Relaxed surfaces of Sr2FeAlO5 (Ima2)

Miller indices refer to the conventional cell with roughly a = 15.3 Å, b = 5.6 Å, c = 5.5 Å. A slab's termination, or an adsorbate's site, needn't be the most stable one. Unless it was free, the lattice is the bulk crystal's, which may come from another functional.

A (110) slab (8 Al, 8 Fe, 40 O and 16 Sr atoms), relaxed in r2SCAN+U with the first 34 atoms held:
72
Lattice="8.4534 0 0 -3.6006 10.43 0 0 0 26.1128" pbc="T T F"
O 4.288 3.412 9.489
O 2.487 8.627 9.489
Sr 6.164 5.09 9.823
Sr 4.364 10.305 9.823
Al 5.04 1.911 10.064
Al 3.24 7.126 10.064
O 6.745 2.267 10.234
O 4.945 7.482 10.234
O 1.137 1.879 10.423
O 0.226 4.484 10.396
O -0.664 7.094 10.423
O -1.574 9.699 10.396
O 4.008 1.322 11.348
Sr 2.553 3.843 11.293
O 2.208 6.537 11.348
Sr 0.753 9.058 11.293
Fe 1.942 0.69 11.802
Fe 0.142 5.905 11.802
Sr -0.484 2.795 12.311
O 6.58 5.128 12.255
Sr -2.284 8.01 12.311
O 4.779 10.343 12.255
O 1.843 2.123 13.18
O 0.952 4.734 13.207
O 0.042 7.338 13.18
O -0.848 9.949 13.207
O 3.843 4.183 13.369
O 2.043 9.398 13.369
Al 5.404 4.954 13.539
Al 3.604 10.169 13.539
Sr 4.358 1.548 13.781
Sr 2.558 6.763 13.781
O 6.87 1.386 14.114
O 5.07 6.601 14.114
O 4.382 4.397 6.806
O 2.731 9.448 6.775
Fe 4.384 10.229 6.818
Sr 4.614 6.837 6.984
Sr 6.018 2.667 7.129
O -0.278 1.354 7.688
O -2.881 9.237 7.733
O -0.926 4.079 7.984
O -1.84 6.677 7.965
O 1.857 3.359 8.136
O 0.027 8.829 8.111
Al 3.348 4.228 8.181
Al 1.619 9.481 8.178
Sr 0.477 6.041 8.33
Sr 2.417 0.848 8.477
O 4.977 0.774 8.647
O 3.083 5.921 8.726
Fe 0.156 3.032 9.087
Fe -1.617 8.168 9.07
Fe 1.967 3.566 14.517
Fe 0.067 8.835 14.534
O 6.211 4.103 14.894
O 4.404 9.309 14.944
Sr -0.326 5.732 15.124
Sr 1.592 0.6 15.275
Al 7.085 2.618 15.418
O 0.287 3.077 15.441
Al 5.246 7.796 15.431
O -1.501 8.064 15.516
O 3.047 2.507 15.633
O 0.301 10.325 15.624
O 2.301 5.171 15.876
O 1.449 7.775 15.911
Sr 2.382 10.137 16.444
Sr 4.486 3.849 16.663
O 6.2 2.078 16.799
Fe 2.585 6.694 16.785
O 4.356 7.136 16.839

A (110) slab (8 Al, 8 Fe, 40 O and 16 Sr atoms), relaxed in r2SCAN+U with the first 21 atoms held:
72
Lattice="8.4534 0 0 -3.6006 10.43 0 0 0 26.1128" pbc="T T F"
O 6.2 2.078 6.814
Fe 2.585 6.694 6.828
O 4.356 7.136 6.775
Sr 4.486 3.849 6.951
Sr 2.382 10.137 7.169
O 2.301 5.171 7.737
O 1.449 7.775 7.702
O 3.047 2.507 7.98
O 0.301 10.325 7.989
O -1.501 8.064 8.097
Al 7.085 2.618 8.195
O 0.287 3.077 8.172
Al 5.246 7.796 8.182
Sr 1.592 0.6 8.338
Sr -0.326 5.732 8.489
O 6.211 4.103 8.719
O 4.404 9.309 8.669
Fe 1.967 3.566 9.097
Fe 0.067 8.835 9.079
O 6.87 1.386 9.499
O 5.07 6.601 9.499
Sr 4.344 1.532 9.961
Al 3.672 10.167 10.047
Al 5.43 4.963 10.062
Sr 2.598 6.795 10.065
O 3.95 4.159 10.433
O 1.058 4.783 10.379
O 0.113 7.332 10.381
O 2.175 9.374 10.393
O 1.843 2.108 10.488
O -0.844 9.921 10.46
Sr -0.479 2.801 11.297
O -1.755 5.172 11.252
Sr -2.267 7.958 11.336
O -3.552 10.323 11.257
Fe 1.9 0.652 11.818
Fe 0.163 5.894 11.823
Sr 0.72 9.027 12.329
Sr 2.542 3.784 12.373
O 2.06 6.53 12.411
O 3.835 1.259 12.477
O 0.216 4.435 13.147
O 1.032 1.793 13.219
O 6.619 2.061 13.192
O -0.675 7.091 13.171
O 4.755 7.41 13.223
O -1.683 9.653 13.281
Sr 4.282 10.239 13.546
Al 4.975 1.856 13.661
Sr 6.096 5.12 13.667
Al 3.113 7.128 13.672
O 2.425 8.694 14.22
O 4.33 3.404 14.305
Fe 0.103 2.973 14.509
Fe -1.621 8.178 14.593
O 3.026 5.946 15.016
Sr 2.325 0.827 15.136
O 4.902 0.8 15.128
Sr 0.404 5.966 15.255
O 1.788 3.394 15.45
O -1.051 4.04 15.504
Al 3.299 4.238 15.532
Al 1.549 9.501 15.539
O -1.934 6.629 15.583
O -0.035 8.811 15.569
O -0.352 1.348 15.835
O -2.956 9.185 15.86
Sr 5.931 2.709 16.546
Sr 4.595 6.824 16.725
Fe 4.284 10.217 16.683
O 2.656 9.432 16.939
O 4.272 4.401 16.954

A (110) slab with H added as an adsorbate (8 Al, 8 Fe, 1 H, 40 O and 16 Sr atoms, net moment 1 μB), relaxed in r2SCAN+U with the first 21 atoms held:
73
Lattice="8.4534 0 0 -3.6006 10.43 0 0 0 26.1128" pbc="T T F"
O 6.2 2.078 6.814
Fe 2.585 6.694 6.828
O 4.356 7.136 6.775
Sr 4.486 3.849 6.951
Sr 2.382 10.137 7.169
O 2.301 5.171 7.737
O 1.449 7.775 7.702
O 3.047 2.507 7.98
O 0.301 10.325 7.989
O -1.501 8.064 8.097
Al 7.085 2.618 8.195
O 0.287 3.077 8.172
Al 5.246 7.796 8.182
Sr 1.592 0.6 8.338
Sr -0.326 5.732 8.489
O 6.211 4.103 8.719
O 4.404 9.309 8.669
Fe 1.967 3.566 9.097
Fe 0.067 8.835 9.079
O 6.87 1.386 9.499
O 5.07 6.601 9.499
Sr 4.337 1.516 9.974
Sr 2.59 6.788 10.031
Al 3.653 10.159 10.039
Al 5.418 4.96 10.064
O 2.139 9.377 10.335
O 3.921 4.16 10.39
O 1.026 4.77 10.371
O 0.084 7.326 10.38
O -0.858 9.939 10.447
O 1.846 2.109 10.514
Sr -0.483 2.826 11.274
O 6.65 5.142 11.298
O 4.865 10.32 11.269
Sr -2.268 7.935 11.353
Fe 1.839 0.621 11.793
Fe 0.163 5.925 11.833
O 2.048 6.517 12.336
Sr 0.713 9.046 12.328
Sr 2.59 3.771 12.369
O 4.01 1.268 12.554
O 0.26 4.473 13.136
O 1.058 1.785 13.233
O -0.683 7.078 13.209
O 4.713 7.381 13.191
O -1.636 9.65 13.202
O 6.791 2.138 13.37
Al 3.066 7.103 13.62
Sr 4.315 10.168 13.597
Sr 6.047 5.214 13.745
Al 5.121 1.874 13.775
O 2.407 8.68 14.12
Fe 0.072 3.063 14.367
O 4.343 3.378 14.398
Fe -1.622 8.308 14.676
O 2.936 5.906 14.945
Sr 2.51 0.875 15.047
O 5.106 0.787 15.23
Sr 0.331 6.036 15.338
O 1.75 3.308 15.472
O -1.03 3.99 15.544
O 0.029 8.845 15.534
Al 3.232 4.234 15.556
O -2.025 6.769 15.647
Al 1.665 9.44 15.552
O -2.859 9.633 15.695
Sr 4.399 6.942 16.746
Sr 5.87 2.843 16.772
O 2.797 9.051 16.844
Fe 4.28 10.221 16.888
O 4.149 4.511 16.994
H 0.119 2.115 17.499
O 7.82 1.538 17.674

A (110) slab with H added as an adsorbate (8 Al, 8 Fe, 1 H, 40 O and 16 Sr atoms, net moment 1 μB), relaxed in r2SCAN+U with the first 21 atoms held:
73
Lattice="8.4534 0 0 -3.6006 10.43 0 0 0 26.1128" pbc="T T F"
O 6.2 2.078 6.814
Fe 2.585 6.694 6.828
O 4.356 7.136 6.775
Sr 4.486 3.849 6.951
Sr 2.382 10.137 7.169
O 2.301 5.171 7.737
O 1.449 7.775 7.702
O 3.047 2.507 7.98
O 0.301 10.325 7.989
O -1.501 8.064 8.097
Al 7.085 2.618 8.195
O 0.287 3.077 8.172
Al 5.246 7.796 8.182
Sr 1.592 0.6 8.338
Sr -0.326 5.732 8.489
O 6.211 4.103 8.719
O 4.404 9.309 8.669
Fe 1.967 3.566 9.097
Fe 0.067 8.835 9.079
O 6.87 1.386 9.499
O 5.07 6.601 9.499
Sr 4.339 1.517 9.973
Sr 2.591 6.791 10.038
Al 3.659 10.16 10.041
Al 5.421 4.96 10.065
O 2.147 9.376 10.347
O 3.926 4.16 10.399
O 1.027 4.769 10.371
O 0.085 7.326 10.379
O -0.852 9.94 10.448
O 1.851 2.112 10.516
Sr -0.481 2.816 11.273
O 6.657 5.142 11.295
O 4.875 10.327 11.265
Sr -2.266 7.941 11.352
Fe 1.859 0.63 11.804
Fe 0.156 5.917 11.83
O 2.038 6.512 12.339
Sr 0.711 9.036 12.328
Sr 2.587 3.779 12.371
O 3.982 1.264 12.553
O 0.252 4.469 13.139
O 1.051 1.783 13.238
O -0.689 7.075 13.211
O 4.704 7.373 13.177
O -1.638 9.647 13.206
O 6.773 2.129 13.358
Al 3.06 7.099 13.62
Sr 4.313 10.163 13.589
Sr 6.04 5.206 13.74
Al 5.104 1.871 13.769
O 2.406 8.679 14.121
Fe 0.067 3.056 14.367
O 4.333 3.376 14.395
Fe -1.624 8.298 14.671
O 2.93 5.904 14.946
Sr 2.498 0.864 15.063
O 5.091 0.783 15.225
Sr 0.328 6.028 15.344
O 1.741 3.307 15.479
O -1.038 3.979 15.54
O 0.024 8.836 15.538
Al 3.227 4.23 15.557
O -2.029 6.756 15.641
Al 1.658 9.437 15.551
O -2.871 9.617 15.692
Sr 4.398 6.939 16.746
Sr 5.864 2.835 16.771
O 2.789 9.057 16.847
Fe 4.271 10.225 16.877
O 4.145 4.507 16.994
H 0.139 2.121 17.409
O 7.847 1.553 17.638

A (110) slab with H added as an adsorbate (8 Al, 8 Fe, 1 H, 40 O and 16 Sr atoms, net moment 1 μB), relaxed in r2SCAN+U with the first 21 atoms held:
73
Lattice="8.4534 0 0 -3.6006 10.43 0 0 0 26.1128" pbc="T T F"
O 6.2 2.078 6.814
Fe 2.585 6.694 6.828
O 4.356 7.136 6.775
Sr 4.486 3.849 6.951
Sr 2.382 10.137 7.169
O 2.301 5.171 7.737
O 1.449 7.775 7.702
O 3.047 2.507 7.98
O 0.301 10.325 7.989
O -1.501 8.064 8.097
Al 7.085 2.618 8.195
O 0.287 3.077 8.172
Al 5.246 7.796 8.182
Sr 1.592 0.6 8.338
Sr -0.326 5.732 8.489
O 6.211 4.103 8.719
O 4.404 9.309 8.669
Fe 1.967 3.566 9.097
Fe 0.067 8.835 9.079
O 6.87 1.386 9.499
O 5.07 6.601 9.499
Sr 4.34 1.539 9.935
Al 3.679 10.166 10.047
Al 5.419 4.961 10.062
Sr 2.606 6.783 10.102
O 1.828 2.09 10.449
O 3.919 4.168 10.387
O 1.045 4.783 10.391
O 0.128 7.329 10.403
O 2.187 9.367 10.401
O -0.853 9.895 10.469
Sr -0.481 2.813 11.276
O -1.789 5.19 11.277
Sr -2.283 7.949 11.348
O -3.551 10.305 11.26
Fe 1.882 0.652 11.795
Fe 0.178 5.881 11.837
Sr 0.763 9.06 12.325
O 3.847 1.254 12.39
Sr 2.511 3.787 12.355
O 2.106 6.48 12.492
O 1.041 1.809 13.142
O 6.641 2.086 13.166
O 0.157 4.429 13.163
O -0.6 7.1 13.176
O 4.749 7.482 13.298
O -1.734 9.652 13.346
Al 4.971 1.902 13.568
Sr 4.223 10.223 13.566
Sr 6.108 5.089 13.723
Al 3.125 7.115 13.795
O 4.276 3.451 14.127
O 2.35 8.648 14.337
Fe 0.047 2.859 14.49
Fe -1.483 8.136 14.498
O 4.876 0.844 14.986
Sr 2.353 0.935 15.106
O 3.115 5.935 15.155
Sr 0.458 5.776 15.298
O 1.769 3.45 15.368
Al 3.35 4.169 15.491
O -1.087 3.889 15.552
O -1.898 6.705 15.593
O -0.161 8.999 15.637
Al 1.49 9.596 15.589
O -0.101 1.06 15.685
Sr 6.034 2.335 16.642
O 4.353 4.085 16.897
Fe 4.31 10.107 16.884
Sr 4.779 6.489 16.999
O 2.462 9.885 17.008
H -2.031 8.842 17.391
O -2.96 8.815 17.659

A (110) slab with H added as an adsorbate (8 Al, 8 Fe, 1 H, 40 O and 16 Sr atoms, net moment 1 μB), relaxed in r2SCAN+U with the first 21 atoms held:
73
Lattice="8.4534 0 0 -3.6006 10.43 0 0 0 26.1128" pbc="T T F"
O 6.2 2.078 6.814
Fe 2.585 6.694 6.828
O 4.356 7.136 6.775
Sr 4.486 3.849 6.951
Sr 2.382 10.137 7.169
O 2.301 5.171 7.737
O 1.449 7.775 7.702
O 3.047 2.507 7.98
O 0.301 10.325 7.989
O -1.501 8.064 8.097
Al 7.085 2.618 8.195
O 0.287 3.077 8.172
Al 5.246 7.796 8.182
Sr 1.592 0.6 8.338
Sr -0.326 5.732 8.489
O 6.211 4.103 8.719
O 4.404 9.309 8.669
Fe 1.967 3.566 9.097
Fe 0.067 8.835 9.079
O 6.87 1.386 9.499
O 5.07 6.601 9.499
Sr 4.342 1.531 9.986
Al 3.666 10.169 10.048
Al 5.427 4.959 10.061
Sr 2.585 6.791 10.06
O 3.95 4.158 10.446
O 1.056 4.789 10.38
O 0.112 7.333 10.383
O 2.168 9.376 10.395
O 1.849 2.11 10.482
O -0.851 9.92 10.451
Sr -0.471 2.813 11.296
O -1.765 5.178 11.252
Sr -2.258 7.98 11.265
O -3.561 10.318 11.262
Fe 1.886 0.655 11.824
Fe 0.149 5.891 11.83
Sr 0.707 9.025 12.344
Sr 2.536 3.797 12.398
O 2.129 6.521 12.42
O 3.788 1.223 12.529
O 6.531 2.048 13.101
O -0.711 7.102 13.146
O 1.028 1.832 13.185
O 0.209 4.452 13.152
O 4.791 7.546 13.319
O -1.678 9.652 13.274
Sr 4.192 10.371 13.547
Al 4.946 1.797 13.703
Sr 6.133 4.969 13.675
Al 3.129 7.141 13.713
O 2.374 8.673 14.212
O 4.333 3.335 14.372
Fe -2.026 8.065 14.369
Fe 0.174 2.976 14.596
O 3.108 5.957 15.038
Sr 2.315 0.869 15.111
O 4.938 0.694 15.175
Sr 0.372 6.016 15.26
O 1.826 3.456 15.471
O -1.039 4.042 15.525
O -1.998 6.601 15.514
Al 3.358 4.254 15.582
O -0.251 1.367 15.712
Al 1.741 9.441 15.676
O 0.267 8.536 16.003
O -2.449 9.228 15.979
H -0.621 8.755 16.335
Sr 6.018 2.661 16.608
Fe 4.503 10.162 16.575
Sr 4.618 6.837 16.851
O 2.931 9.222 16.941
O 4.344 4.396 16.992

A (110) slab with H added as an adsorbate (8 Al, 8 Fe, 1 H, 40 O and 16 Sr atoms, net moment 1 μB), relaxed in r2SCAN+U with the first 21 atoms held:
73
Lattice="8.4534 0 0 -3.6006 10.43 0 0 0 26.1128" pbc="T T F"
O 4.382 4.397 6.806
O 2.731 9.448 6.775
Fe 4.384 10.229 6.818
Sr 4.614 6.837 6.984
Sr 6.018 2.667 7.129
O -0.278 1.354 7.687
O -2.881 9.237 7.733
O -0.926 4.079 7.984
O -1.84 6.677 7.964
O 1.857 3.359 8.136
O 0.027 8.829 8.111
Al 3.348 4.228 8.181
Al 1.619 9.481 8.177
Sr 0.477 6.041 8.33
Sr 2.417 0.848 8.477
O 4.977 0.774 8.646
O 3.083 5.921 8.725
Fe 0.156 3.032 9.087
Fe -1.617 8.168 9.069
O 4.288 3.412 9.488
O 2.487 8.627 9.488
Sr 6.172 5.11 9.925
Al 5.005 1.878 10.049
Al 3.191 7.102 10.038
Sr 4.312 10.282 10.116
O 1.056 1.815 10.408
O -0.637 7.088 10.447
O 4.861 7.406 10.373
O -1.688 9.669 10.362
O 6.65 2.132 10.486
O 0.234 4.454 10.451
O 3.864 1.228 11.185
Sr 2.561 3.826 11.302
O 2.122 6.499 11.275
Sr 0.744 9.018 11.302
Fe 1.956 0.668 11.8
Fe 0.175 5.9 11.812
Sr -2.223 7.962 12.323
Sr -0.435 2.802 12.4
O -1.748 5.19 12.368
O -3.508 10.401 12.525
O -0.797 9.916 13.14
O 1.946 2.135 13.158
O 1.055 4.759 13.21
O 0.123 7.337 13.234
O 2.248 9.4 13.159
O 4.025 4.122 13.257
Sr 4.444 1.542 13.545
Al 5.476 5.011 13.609
Sr 2.61 6.842 13.58
Al 3.687 10.15 13.709
O 5.034 6.667 14.117
O 6.86 1.333 14.374
Fe 2.03 3.658 14.52
Fe 0.092 8.834 14.596
O 6.302 4.204 14.978
Sr 1.494 0.574 15.084
Sr -0.135 5.78 15.205
O 4.365 9.284 15.151
O 0.356 3.033 15.388
O 3.907 0.097 15.526
Al 7.111 2.691 15.545
Al 5.277 7.756 15.517
O -1.494 8.168 15.485
O 2.378 5.195 15.671
O 3.181 2.528 15.773
O 1.404 7.9 15.802
H 3.566 1.611 15.869
Fe 2.748 6.929 16.612
Sr 2.329 10.3 16.556
Sr 4.56 4.2 16.725
O 4.602 6.865 16.89
O 6.219 2.251 16.954

A (110) slab with H added as an adsorbate (8 Al, 8 Fe, 1 H, 40 O and 16 Sr atoms, net moment 1 μB), relaxed in r2SCAN+U with the first 21 atoms held:
73
Lattice="8.4534 0 0 -3.6006 10.43 0 0 0 26.1128" pbc="T T F"
O 6.2 2.078 6.814
Fe 2.585 6.694 6.828
O 4.356 7.136 6.775
Sr 4.486 3.849 6.951
Sr 2.382 10.137 7.169
O 2.301 5.171 7.737
O 1.449 7.775 7.702
O 3.047 2.507 7.98
O 0.301 10.325 7.989
O -1.501 8.064 8.097
Al 7.085 2.618 8.195
O 0.287 3.077 8.172
Al 5.246 7.796 8.182
Sr 1.592 0.6 8.338
Sr -0.326 5.732 8.489
O 6.211 4.103 8.719
O 4.404 9.309 8.669
Fe 1.967 3.566 9.097
Fe 0.067 8.835 9.079
O 6.87 1.386 9.499
O 5.07 6.601 9.499
Sr 4.346 1.534 9.97
Al 5.432 4.962 10.053
Sr 2.598 6.793 10.068
Al 3.671 10.167 10.053
O 1.067 4.786 10.372
O 0.112 7.331 10.385
O 2.174 9.368 10.389
O 1.853 2.115 10.496
O 3.967 4.162 10.472
O -0.843 9.932 10.453
O -1.729 5.16 11.213
Sr -0.467 2.776 11.318
Sr -2.258 7.981 11.309
O -3.562 10.342 11.272
Fe 1.916 0.664 11.837
Fe 0.151 5.878 11.8
Sr 0.712 9.018 12.337
Sr 2.541 3.776 12.405
O 2.057 6.525 12.425
O 3.862 1.252 12.489
O 0.202 4.43 13.132
O 1.059 1.818 13.24
O -0.733 7.05 13.179
O 4.823 7.361 13.204
O -1.653 9.654 13.242
O 6.611 2.122 13.251
Sr 6.074 5.069 13.555
Al 3.167 7.147 13.628
Sr 4.3 10.29 13.595
Al 4.972 1.831 13.714
O 2.45 8.7 14.148
O 4.34 3.386 14.357
Fe 0.112 3.004 14.578
Fe -1.699 8.209 14.562
O 3.076 5.984 14.983
Sr 0.548 6.06 15.093
O 4.922 0.748 15.174
Sr 2.257 0.794 15.216
O 1.792 3.512 15.434
O -1.068 4.221 15.524
O -0.023 8.713 15.469
Al 1.564 9.418 15.531
Al 3.337 4.289 15.555
O -2.968 9.17 15.693
O -0.264 1.468 15.829
O -1.984 6.581 15.762
H -1.726 5.621 15.865
Sr 5.965 2.771 16.56
Fe 4.102 10.3 16.615
Sr 4.385 7.048 16.77
O 2.662 9.127 16.896
O 4.304 4.488 16.968

A (110) slab with H added as an adsorbate (8 Al, 8 Fe, 1 H, 40 O and 16 Sr atoms, net moment 1 μB), relaxed in r2SCAN+U with the first 21 atoms held:
73
Lattice="8.4534 0 0 -3.6006 10.43 0 0 0 26.1128" pbc="T T F"
O 4.382 4.397 6.806
O 2.731 9.448 6.775
Fe 4.384 10.229 6.818
Sr 4.614 6.837 6.984
Sr 6.018 2.667 7.129
O -0.278 1.354 7.687
O -2.881 9.237 7.733
O -0.926 4.079 7.984
O -1.84 6.677 7.964
O 1.857 3.359 8.136
O 0.027 8.829 8.111
Al 3.348 4.228 8.181
Al 1.619 9.481 8.177
Sr 0.477 6.041 8.33
Sr 2.417 0.848 8.477
O 4.977 0.774 8.646
O 3.083 5.921 8.725
Fe 0.156 3.032 9.087
Fe -1.617 8.168 9.069
O 4.288 3.412 9.488
O 2.487 8.627 9.488
Sr 6.173 5.11 9.929
Al 5.005 1.879 10.048
Al 3.191 7.102 10.037
Sr 4.313 10.281 10.114
O 1.056 1.815 10.407
O -0.64 7.086 10.449
O 4.86 7.406 10.376
O -1.688 9.67 10.36
O 6.651 2.133 10.481
O 0.235 4.454 10.453
O 3.863 1.232 11.186
Sr 2.561 3.828 11.304
O 2.118 6.498 11.27
Sr 0.74 9.019 11.298
Fe 1.956 0.668 11.8
Fe 0.176 5.898 11.816
Sr -2.22 7.966 12.326
Sr -0.437 2.801 12.397
O -1.742 5.178 12.375
O -3.512 10.399 12.52
O -0.796 9.921 13.137
O 1.939 2.135 13.16
O 1.061 4.764 13.224
O 0.125 7.337 13.234
O 2.239 9.408 13.156
O 4.022 4.126 13.257
Sr 4.442 1.546 13.548
Al 5.475 5.008 13.613
Sr 2.617 6.862 13.569
Al 3.681 10.157 13.704
O 5.042 6.67 14.102
O 6.855 1.342 14.359
Fe 2.012 3.638 14.521
Fe 0.101 8.839 14.595
O 6.294 4.205 14.991
Sr 1.493 0.553 15.085
O 4.356 9.292 15.144
Sr -0.163 5.796 15.206
O 0.35 3.026 15.392
O 3.909 0.096 15.529
Al 7.104 2.687 15.542
Al 5.261 7.759 15.506
O -1.507 8.177 15.468
O 2.359 5.169 15.712
O 3.189 2.528 15.765
O 1.416 7.91 15.806
H 3.567 1.607 15.854
Fe 2.731 6.819 16.533
Sr 2.33 10.273 16.57
Sr 4.577 4.171 16.767
O 4.577 6.88 16.88
O 6.216 2.236 16.951

A (110) slab with H added as an adsorbate (8 Al, 8 Fe, 1 H, 40 O and 16 Sr atoms, net moment 1 μB), relaxed in r2SCAN+U with the first 21 atoms held:
73
Lattice="8.4534 0 0 -3.6006 10.43 0 0 0 26.1128" pbc="T T F"
O 6.2 2.078 6.814
Fe 2.585 6.694 6.828
O 4.356 7.136 6.775
Sr 4.486 3.849 6.951
Sr 2.382 10.137 7.169
O 2.301 5.171 7.737
O 1.449 7.775 7.702
O 3.047 2.507 7.98
O 0.301 10.325 7.989
O -1.501 8.064 8.097
Al 7.085 2.618 8.195
O 0.287 3.077 8.172
Al 5.246 7.796 8.182
Sr 1.592 0.6 8.338
Sr -0.326 5.732 8.489
O 6.211 4.103 8.719
O 4.404 9.309 8.669
Fe 1.967 3.566 9.097
Fe 0.067 8.835 9.079
O 6.87 1.386 9.499
O 5.07 6.601 9.499
Sr 4.345 1.534 9.973
Al 5.432 4.962 10.052
Sr 2.598 6.794 10.071
Al 3.673 10.168 10.052
O 1.066 4.787 10.372
O 0.113 7.333 10.387
O 2.178 9.368 10.394
O 1.853 2.116 10.496
O 3.964 4.163 10.469
O -0.842 9.931 10.455
O -1.73 5.165 11.212
Sr -0.466 2.78 11.312
Sr -2.262 7.982 11.31
O -3.556 10.344 11.265
Fe 1.914 0.665 11.839
Fe 0.154 5.878 11.8
Sr 0.711 9.022 12.338
Sr 2.538 3.775 12.406
O 2.066 6.512 12.429
O 3.85 1.253 12.492
O 0.198 4.432 13.131
O 1.052 1.817 13.241
O 6.599 2.125 13.223
O -0.729 7.053 13.178
O 4.829 7.362 13.215
O -1.666 9.655 13.254
Sr 6.077 5.065 13.556
Al 3.171 7.146 13.634
Sr 4.273 10.309 13.578
Al 4.966 1.838 13.708
O 2.446 8.699 14.13
O 4.335 3.393 14.347
Fe 0.108 3.002 14.583
Fe -1.677 8.201 14.556
O 3.078 5.991 14.999
Sr 0.552 6.054 15.094
Sr 2.276 0.812 15.212
O 4.919 0.76 15.168
O 1.792 3.516 15.431
O -1.072 4.215 15.524
O -0.007 8.718 15.457
Al 1.582 9.431 15.522
Al 3.341 4.29 15.553
O -2.932 9.165 15.735
O -0.294 1.47 15.826
O -1.978 6.579 15.762
H -1.722 5.617 15.856
Fe 4.194 10.227 16.54
Sr 5.977 2.747 16.572
Sr 4.397 7.014 16.804
O 2.678 9.166 16.886
O 4.311 4.48 16.967

A (110) slab (8 Al, 8 Fe, 40 O and 16 Sr atoms), relaxed in r2SCAN+U with the first 21 atoms held:
72
Lattice="8.4534 0 0 -3.6006 10.43 0 0 0 26.1128" pbc="T T F"
O 4.382 4.397 6.806
O 2.731 9.448 6.775
Fe 4.384 10.229 6.818
Sr 4.614 6.837 6.984
Sr 6.018 2.667 7.129
O -0.278 1.354 7.687
O -2.881 9.237 7.733
O -0.926 4.079 7.984
O -1.84 6.677 7.964
O 1.857 3.359 8.136
O 0.027 8.829 8.111
Al 3.348 4.228 8.181
Al 1.619 9.481 8.177
Sr 0.477 6.041 8.33
Sr 2.417 0.848 8.477
O 4.977 0.774 8.646
O 3.083 5.921 8.725
Fe 0.156 3.032 9.087
Fe -1.617 8.168 9.069
O 4.288 3.412 9.488
O 2.487 8.627 9.488
Sr 6.175 5.104 9.938
Al 3.189 7.104 10.032
Al 5.012 1.878 10.056
Sr 4.321 10.291 10.08
O 1.073 1.814 10.386
O 6.671 2.162 10.434
O 4.859 7.395 10.379
O -1.67 9.667 10.361
O 0.226 4.456 10.46
O -0.643 7.091 10.462
O 3.902 1.229 11.229
Sr 2.555 3.817 11.285
O 2.107 6.506 11.258
Sr 0.764 9.033 11.328
Fe 1.952 0.665 11.811
Fe 0.187 5.902 11.807
Sr -2.234 7.966 12.31
Sr -0.44 2.793 12.381
O -1.754 5.197 12.425
O -3.506 10.411 12.442
O 1.902 2.138 13.115
O 3.949 4.235 13.245
O 1.068 4.788 13.223
O 2.336 9.342 13.169
O -0.823 9.902 13.179
O 0.141 7.338 13.25
Sr 2.635 6.832 13.539
Al 5.441 5.019 13.64
Sr 4.418 1.532 13.661
Al 3.756 10.165 13.683
O 5.039 6.681 14.178
O 6.875 1.336 14.343
Fe 2.059 3.613 14.483
Fe 0.067 8.793 14.594
O 6.222 4.142 14.997
Sr -0.216 5.716 15.13
O 4.49 9.362 15.129
Sr 1.66 0.658 15.233
O 0.34 3.098 15.393
O 3.168 2.54 15.546
Al 7.125 2.666 15.531
Al 5.3 7.812 15.529
O 0.384 10.361 15.537
O -1.436 8.038 15.588
O 2.361 5.184 15.837
O 1.547 7.846 15.832
Sr 2.415 10.247 16.508
Fe 2.679 6.74 16.669
Sr 4.514 3.868 16.75
O 4.451 7.088 16.924
O 6.287 2.177 16.964
